Relaxed structures from a DFT study of a free-standing (101) film of 8 cation layers cut from polar orthorhombic (Pca21) Hf0.5Zr0.5O2; polar axis c, Hf and Zr in alternate planes, with 1 × (O replaced by 2 F) on each face per 37 Å² cell

They can include metastable forms, forms that only their symmetry keeps from distorting, and reference structures, such as a clean host or a free molecule. Many lattices were held, and may come from another functional. Learned potentials proposed many of the starting structures, and made any amorphous part.

A film (4 F, 8 Hf, 30 O and 8 Zr atoms), relaxed in r2SCAN+rVV10:
50
Lattice="5.0387 0 0 0 7.3042 0 0 0 30.3" pbc="T T F"
F 0.763 0.454 6.977
F 4.565 3.044 8.444
O 2.457 5.676 8.657
Hf 1.341 0.129 8.771
O 2.164 2.133 8.841
Zr 1.211 4.079 9.036
O 0.041 5.846 9.121
O 0.184 0.949 10.261
Zr 3.614 2.143 10.318
O 2.628 0.167 10.523
Hf 3.681 5.685 10.549
O 2.507 3.997 10.574
O 5.025 3.858 10.83
O 4.731 6.398 12.145
Zr 1.298 0.321 12.244
O 2.686 2.103 12.181
O 2.327 5.622 12.398
Hf 1.362 3.735 12.481
O 0.23 2.006 12.891
O 2.36 0.288 14.003
O 0.24 4.507 13.994
Zr 3.682 5.753 14.055
O 2.642 3.683 14.207
Hf 3.705 1.859 14.258
O 4.809 0.084 14.716
O 4.793 2.56 15.826
O 2.635 5.733 15.814
Zr 1.31 3.86 15.929
O 2.395 1.782 16.034
Hf 1.311 0.004 16.103
O 0.228 5.515 16.587
O 2.525 3.822 17.532
O 0.279 0.681 17.723
Zr 3.705 1.967 17.718
O 2.707 7.239 17.9
Hf 3.742 5.406 17.951
O 4.891 3.57 18.338
O 2.565 2.046 19.481
Zr 1.379 0.055 19.596
O 2.275 5.3 19.618
O 4.773 5.999 19.657
Hf 1.169 3.534 19.92
O 0.191 1.532 20.342
O 2.664 0.097 21.211
O 4.769 3.798 21.247
Zr 3.553 5.43 21.355
Hf 3.618 2.009 21.498
O 2.366 3.653 21.644
F 4.851 6.291 22.511
F 4.017 1.716 23.323

A film (4 F, 8 Hf, 30 O and 8 Zr atoms), relaxed in r2SCAN+rVV10:
50
Lattice="5.0387 0 0 0 7.3042 0 0 0 30.3" pbc="T T F"
F 1.236 0.696 7.001
F 4.63 3.105 8.579
O 2.568 5.798 8.659
Hf 1.337 0.188 8.841
O 0.131 5.787 8.876
Zr 1.362 4.172 9.11
O 2.114 2.184 9.273
O 4.631 0.671 9.864
Hf 3.841 5.965 10.376
Zr 3.794 2.366 10.53
O 0.071 4.066 10.803
O 2.59 4.298 10.784
O 2.181 7.196 10.788
O 2.583 2.141 12.226
O 4.581 6.496 12.228
O 0.059 1.964 12.376
Hf 1.311 3.817 12.522
Zr 1.326 0.285 12.6
O 2.011 5.631 13.121
O 4.547 4.119 13.571
Hf 3.838 2.152 14.055
Zr 3.851 5.933 14.194
O 2.573 0.489 14.327
O 2.035 3.241 14.417
O 0.049 0.352 14.467
O 4.526 2.72 15.876
O 2.588 5.628 15.879
O 0.06 5.484 16.006
Hf 1.317 0.004 16.126
Zr 1.327 3.816 16.248
O 1.98 1.827 16.734
O 4.535 0.293 17.204
Zr 3.83 2.134 17.76
Hf 3.839 5.678 17.754
O 2.578 3.987 17.957
O 0.036 3.873 18.094
O 2.026 6.768 18.058
O 5.035 1.667 19.5
O 2.521 1.798 19.475
O 4.487 6.122 19.657
Hf 1.271 3.458 19.763
Zr 1.303 7.256 19.91
O 1.852 5.323 20.245
Hf 3.737 1.822 21.144
O 4.834 3.679 21.103
O 2.766 0.053 21.376
Zr 3.505 5.228 21.434
O 2.452 3.307 21.561
F 0.275 0.667 21.812
F 3.79 5.51 23.299
